Relaxed structures from a DFT study of the etch step (*N)SnF3 + HCl(g) → *NH + SnClF3(g) (HCl breaking the last Sn-N back bond; once the site has reacted with 2 HF; Sn in place of the reacting Si atom; the site also has a dative bond to *NH; the site also has a dative bond to *NH2) on β-Si3N4(0001) with 6.0 NH2 and 6.0 NH per nm²

They can include metastable forms, forms that only their symmetry keeps from distorting, and reference structures, such as a clean host or a free molecule. Many lattices were held, and may come from another functional. Learned potentials proposed many of the starting structures, and made any amorphous part.

A slab (46 H, 68 N and 44 Si atoms), relaxed in r2SCAN+rVV10 with the first 60 atoms held:
158
Lattice="13.1581 0 0 -6.5791 11.3953 0 0 0 25" pbc="T T F"
H 10.907 0.976 6
H 6.859 1.361 6
H 1.971 1.461 6
H 4.328 4.775 6
H 0.28 5.159 6
H 8.55 5.26 6
H -2.251 8.573 6
H 6.859 8.958 6
H 1.971 9.058 6
H 4.546 1.866 6.36
H -0.657 2.727 6.36
H 9.269 3.005 6.359
H -2.033 5.664 6.36
H 5.922 6.525 6.36
H 2.689 6.803 6.359
H 4.546 9.463 6.36
H -0.657 10.323 6.36
H -3.89 10.602 6.359
N 8.772 0 7.197
Si 10.487 0.212 7.197
Si 7.731 1.379 7.197
Si 1.52 2.207 7.197
N -0.203 2.392 7.197
N 4.609 2.426 7.197
N 8.752 2.779 7.197
N 2.193 3.798 7.197
Si 3.908 4.011 7.197
Si 1.152 5.177 7.197
Si 8.099 6.006 7.197
N -1.97 6.225 7.197
N 6.376 6.191 7.197
N 2.173 6.577 7.197
N -4.386 7.597 7.197
Si -2.672 7.809 7.197
Si 7.731 8.975 7.197
Si 1.52 9.804 7.197
N -0.203 9.989 7.197
N 4.609 10.023 7.197
N -4.406 10.375 7.197
N 4.386 0 8.649
N 10.985 1.02 8.649
N 1.97 1.372 8.649
N 6.783 1.406 8.649
Si 5.059 1.591 8.649
Si -1.152 2.42 8.649
Si 9.251 3.586 8.649
N -2.193 3.799 8.649
N 4.406 4.818 8.649
N 0.203 5.205 8.649
N 8.549 5.171 8.649
Si -1.52 5.389 8.649
Si 5.427 6.218 8.649
Si 2.672 7.384 8.649
N 4.386 7.597 8.649
N -2.173 8.617 8.649
N 1.97 8.969 8.649
N 6.782 9.003 8.649
Si 5.059 9.188 8.649
Si -1.152 10.017 8.649
Si -3.908 11.183 8.649
N 8.771 0.004 10.126
Si 10.492 0.202 10.101
Si 7.74 1.395 10.1
Si 1.5 2.215 10.089
N -0.224 2.393 10.101
N 4.631 2.419 10.095
N 8.762 2.797 10.098
Si 3.919 4.001 10.11
Si 1.16 5.19 10.112
Si 8.087 6.003 10.101
N -1.954 6.211 10.097
N 6.362 6.19 10.091
N 2.184 6.592 10.097
N 8.773 7.59 10.131
Si -2.664 7.795 10.101
Si 7.738 8.978 10.101
Si 1.51 9.809 10.098
N -0.214 9.984 10.092
N 4.619 10.013 10.094
N -4.388 10.366 10.088
N 2.197 3.802 10.154
N 2.03 1.336 11.444
Si 5.076 1.573 11.544
Si -3.886 11.166 11.542
N 10.98 1.003 11.555
N 6.794 1.424 11.555
Si -1.165 2.405 11.573
Si 9.254 3.606 11.561
N 4.423 4.803 11.57
N 0.225 5.221 11.577
N 8.541 5.18 11.557
Si -1.498 5.389 11.562
Si 5.423 6.216 11.554
Si 2.676 7.412 11.55
N 4.393 7.606 11.643
N -2.168 8.6 11.553
N 1.96 8.98 11.55
N 6.803 9.031 11.56
Si 5.082 9.195 11.558
Si -1.148 9.991 11.557
N -2.183 3.802 11.662
N -2.17 11.377 11.658
H 2.435 1.972 12.122
N 4.5 2.435 12.911
N 8.751 2.73 12.941
N 6.439 6.248 12.922
N -2.028 6.257 12.937
N 2.181 6.557 12.944
N -0.151 9.991 12.943
N 4.565 10.061 12.939
Si 10.465 0.234 13.024
Si 7.724 1.367 13.012
N -0.244 2.326 12.996
Si 8.128 6.032 13.01
Si -2.679 7.836 13.021
Si 7.727 8.992 13.03
Si 1.543 9.801 13.017
N -4.417 10.372 12.963
H 0.508 1.655 13.064
Si 3.953 4.053 13.061
Si 1.14 5.207 13.054
N -4.382 7.624 13.182
N 2.179 11.393 13.17
N 2.263 3.947 13.354
H 1.882 3.033 13.54
H 9.511 2.661 13.622
H -2.472 5.624 13.604
H 2.94 6.524 13.623
H 6.095 6.921 13.608
H 4.164 9.425 13.629
H -0.506 10.657 13.629
H 4.299 1.81 13.684
H -0.25 3.083 13.669
H -3.679 10.339 13.666
N 6.714 1.325 14.423
N 4.518 4.894 14.448
N 0.105 5.11 14.429
N 8.683 5.198 14.418
N -2.233 8.729 14.434
N 6.718 8.899 14.432
N 2.113 8.988 14.433
N 10.825 1.116 14.464
H 8.4 4.235 14.539
H -0.641 5.785 14.52
H 11.766 1.449 14.608
H 6.155 2.151 14.599
H 5.495 5.116 14.566
H 1.791 8.043 14.589
H -1.248 8.898 14.586
H 6.07 9.663 14.572
H 10.405 0.747 15.307
H 7.219 1.066 15.262
H 4.042 4.695 15.315
H 0.585 4.949 15.304
H 8.614 5.723 15.28
H -2.688 8.412 15.281
H 7.227 8.696 15.283
H 2.057 9.542 15.278
